Relaxed structures: Fddd TiSi2(001) on P212121 BeO2H2(101)

2 cells of TiSi2(001) on 1 of BeO2H2(101), with [110] along [010]; the film is strained by −0.1% and −4.0% in the plane and +1.1% along its normal. The learned potential PET-MAD placed the film on the substrate, for up to three pairs of terminations. DFT then relaxed up to 6 Å on each side of the interface, with the rest of the substrate held and the rest of the film rigid, and the same atoms of each slab alone.

The interface (20 Be, 40 H, 40 O, 24 Si and 12 Ti atoms), relaxed in r2SCAN+rVV10:
136
Lattice="4.5644 0 0 0 8.2491 0 0 0 46.08" pbc="T T F"
H 0.233 6.666 7.112
O 4.046 6.993 7.603
H 2.451 4.938 7.848
H 4.278 0.174 8.103
O 4.24 1.011 8.688
H 4.12 3.844 8.799
O 2.675 4.994 8.779
O 0.467 3.542 8.967
Be 3.635 6.351 8.98
Be 0.722 2.034 9.068
Be 1.35 4.705 9.699
H 1.782 7.224 9.667
O 2.721 7.423 9.827
Be 3.232 0.699 9.908
O 0.376 5.989 9.892
O 1.944 1.692 9.99
H 2.094 2.497 10.526
H 0.281 6.143 10.848
H 0.487 0.843 11.116
O 1.824 4.2 11.173
O 4.107 0.942 11.303
H 2.765 4.224 11.419
H 2.607 7.22 11.608
H 4.245 2.687 11.871
O 4.152 3.489 12.416
Be 0.917 4.402 12.523
O 2.695 7.368 12.572
O 0.455 5.956 12.694
Be 3.648 0.448 12.79
H 4.073 6.193 12.784
Be 1.366 7.079 13.445
H 1.791 1.334 13.451
O 2.737 1.571 13.542
O 0.413 0.159 13.663
Be 3.199 3.125 13.712
O 1.87 4.038 13.82
H 1.95 4.854 14.358
H 0.332 0.302 14.63
H 0.491 3.349 14.795
O 1.827 6.577 14.926
O 4.11 3.331 15.048
H 2.773 6.559 15.179
H 2.614 1.356 15.343
H 4.232 5.054 15.615
O 4.152 5.87 16.154
O 2.695 1.5 16.31
Be 0.917 6.783 16.261
O 0.455 0.088 16.432
H 4.073 0.325 16.522
Be 3.648 2.829 16.528
Be 1.366 1.211 17.183
H 1.791 3.715 17.189
O 2.737 3.952 17.28
O 0.413 2.54 17.401
Be 3.199 5.506 17.45
O 1.87 6.419 17.558
H 1.95 7.235 18.096
H 0.332 2.684 18.368
H 0.491 5.73 18.533
O 1.827 0.709 18.664
O 4.11 5.712 18.786
H 2.773 0.691 18.917
H 2.614 3.737 19.081
H 4.232 7.436 19.353
O 4.152 0.002 19.892
Be 0.917 0.915 19.999
O 2.695 3.881 20.048
O 0.455 2.469 20.17
H 4.073 2.706 20.26
Be 3.648 5.21 20.266
Be 1.366 3.592 20.921
H 1.791 6.096 20.927
O 2.737 6.333 21.017
O 0.413 4.921 21.139
Be 3.199 7.887 21.188
O 1.87 0.551 21.296
H 1.963 1.356 21.838
H 0.33 5.076 22.1
H 0.497 8.059 22.288
O 1.837 3.103 22.397
O 4.119 8.066 22.536
H 2.784 3.186 22.579
H 2.572 6.141 22.843
H 4.415 1.523 23.172
O 4.261 2.333 23.701
Be 0.964 3.341 23.782
O 2.663 6.277 23.804
O 0.447 4.853 23.93
H 4.065 5.064 24.026
Be 3.646 7.571 24.017
O 2.771 0.497 24.707
Be 3.073 1.986 24.655
Be 1.348 5.967 24.713
O 0.375 7.251 24.947
H 1.901 0.217 25.035
O 2.011 3.031 24.958
H 2.033 3.704 25.662
H 0.214 7.399 25.898
O 1.965 5.46 26.135
H 2.926 5.592 26.127
Ti 1.724 5.411 28.185
Si 1.757 8.213 28.335
Ti 4.037 1.284 28.361
Si 1.767 2.637 28.367
Si 4.024 3.902 28.38
Si 4.069 6.905 28.394
Ti 1.76 1.286 30.512
Si 4.071 2.689 30.522
Si 1.728 4.012 30.479
Ti 4.038 5.408 30.462
Si 1.785 6.81 30.464
Si 4.003 8.128 30.522
Si 0.651 4.757 32.632
Si 2.865 6.061 32.629
Si 2.926 0.629 32.659
Si 0.593 1.94 32.66
Ti 2.896 3.349 32.659
Ti 0.622 7.466 32.656
Si 0.643 0.635 34.779
Si 2.876 1.933 34.78
Ti 0.618 3.346 34.754
Si 2.925 4.759 34.779
Si 0.594 6.057 34.78
Ti 2.901 7.471 34.754
Ti 4.04 1.28 36.937
Si 1.789 2.663 36.896
Si 4.01 4.02 36.899
Ti 1.758 5.404 36.937
Si 4.071 6.788 36.896
Si 1.727 8.145 36.899
Ti 1.758 1.283 39.048
Si 4.047 2.77 39.024
Si 1.75 3.919 39.025
Ti 4.04 5.407 39.048
Si 1.765 6.895 39.024
Si 4.033 8.043 39.025

The slab of P212121 BeO2H2(101) alone (20 Be, 40 H and 40 O atoms), relaxed in r2SCAN+rVV10:
100
Lattice="4.5644 0 0 0 8.2491 0 0 0 33.6" pbc="T T F"
H 0.233 6.666 7.068
O 4.046 6.993 7.56
H 2.451 4.938 7.804
H 4.278 0.174 8.059
O 4.24 1.011 8.645
O 2.675 4.994 8.736
H 4.12 3.844 8.755
O 0.467 3.542 8.924
Be 3.635 6.351 8.937
Be 0.722 2.034 9.025
H 1.782 7.224 9.624
Be 1.35 4.705 9.656
O 0.376 5.989 9.849
O 2.721 7.423 9.784
Be 3.232 0.699 9.864
O 1.944 1.692 9.947
H 2.094 2.497 10.483
H 0.281 6.143 10.804
H 0.487 0.843 11.073
O 1.824 4.2 11.13
O 4.107 0.942 11.26
H 2.765 4.224 11.376
H 2.607 7.22 11.565
H 4.245 2.687 11.828
O 4.152 3.489 12.373
Be 0.917 4.402 12.48
O 2.695 7.368 12.529
Be 3.648 0.448 12.747
O 0.455 5.956 12.651
H 4.073 6.193 12.741
H 1.791 1.334 13.408
Be 1.366 7.079 13.402
O 2.737 1.571 13.498
O 0.413 0.159 13.62
Be 3.199 3.125 13.669
O 1.87 4.038 13.777
H 1.95 4.854 14.315
H 0.332 0.302 14.587
H 0.491 3.349 14.751
O 1.827 6.577 14.883
O 4.11 3.331 15.004
H 2.773 6.559 15.136
H 2.614 1.356 15.3
H 4.232 5.054 15.572
O 4.152 5.87 16.11
Be 0.917 6.783 16.218
O 2.695 1.5 16.267
O 0.455 0.088 16.389
H 4.073 0.325 16.479
Be 3.648 2.829 16.485
Be 1.366 1.211 17.14
H 1.791 3.715 17.146
O 2.737 3.952 17.236
O 0.413 2.54 17.358
Be 3.199 5.506 17.407
O 1.87 6.419 17.514
H 1.95 7.235 18.053
H 0.332 2.684 18.325
H 0.491 5.73 18.489
O 1.827 0.709 18.62
O 4.11 5.712 18.742
H 2.773 0.691 18.873
H 2.614 3.737 19.038
H 4.232 7.436 19.31
O 4.152 0.002 19.848
Be 0.917 0.915 19.956
O 2.695 3.881 20.005
O 0.455 2.469 20.127
H 4.073 2.706 20.217
Be 3.648 5.21 20.223
Be 1.366 3.592 20.878
H 1.791 6.096 20.884
O 2.737 6.333 20.974
O 0.413 4.921 21.096
Be 3.199 7.887 21.145
O 1.87 0.551 21.252
H 1.96 1.36 21.791
H 0.329 5.066 22.062
H 0.49 8.073 22.248
O 1.82 3.093 22.366
O 4.112 8.087 22.496
H 2.766 3.189 22.551
H 2.568 6.149 22.817
H 4.368 1.541 23.14
O 4.218 2.347 23.676
Be 0.94 3.34 23.761
O 0.438 4.867 23.841
O 2.659 6.299 23.775
H 4.063 5.074 23.997
Be 3.635 7.587 23.972
Be 2.998 2.006 24.599
O 2.742 0.499 24.692
Be 1.357 5.935 24.69
H 1.834 0.187 24.869
O 0.392 7.291 24.896
O 1.945 3.023 24.984
H 1.989 3.861 25.561
H 0.171 7.338 25.831
O 1.76 5.301 26.074
H 2.528 5.626 26.544

The strained slab of Fddd TiSi2(001) alone (24 Si and 12 Ti atoms), relaxed in r2SCAN+rVV10:
36
Lattice="4.5644 0 0 0 8.2491 0 0 0 24" pbc="T T F"
Si 1.796 2.769 6.644
Si 4.047 3.936 6.644
Si 4.079 6.894 6.644
Si 1.765 8.061 6.644
Ti 4.062 1.29 6.651
Ti 1.78 5.415 6.651
Ti 1.78 1.29 8.743
Ti 4.062 5.415 8.743
Si 4.088 2.698 8.796
Si 1.754 4.008 8.796
Si 1.806 6.822 8.796
Si 4.036 8.132 8.796
Si 2.947 0.642 10.924
Si 0.614 1.939 10.925
Si 0.665 4.767 10.924
Si 2.896 6.064 10.925
Ti 2.921 3.353 10.95
Ti 0.639 7.477 10.95
Ti 0.64 3.353 13.034
Ti 2.922 7.478 13.034
Si 0.664 0.642 13.059
Si 2.897 1.94 13.061
Si 2.947 4.766 13.059
Si 0.615 6.064 13.061
Ti 4.062 1.287 15.218
Si 1.81 2.671 15.177
Si 4.031 4.027 15.179
Ti 1.779 5.411 15.218
Si 4.093 6.795 15.177
Si 1.749 8.152 15.179
Ti 1.779 1.29 17.329
Si 4.069 2.777 17.304
Si 1.772 3.926 17.305
Ti 4.061 5.415 17.329
Si 1.786 6.902 17.304
Si 4.054 8.05 17.305
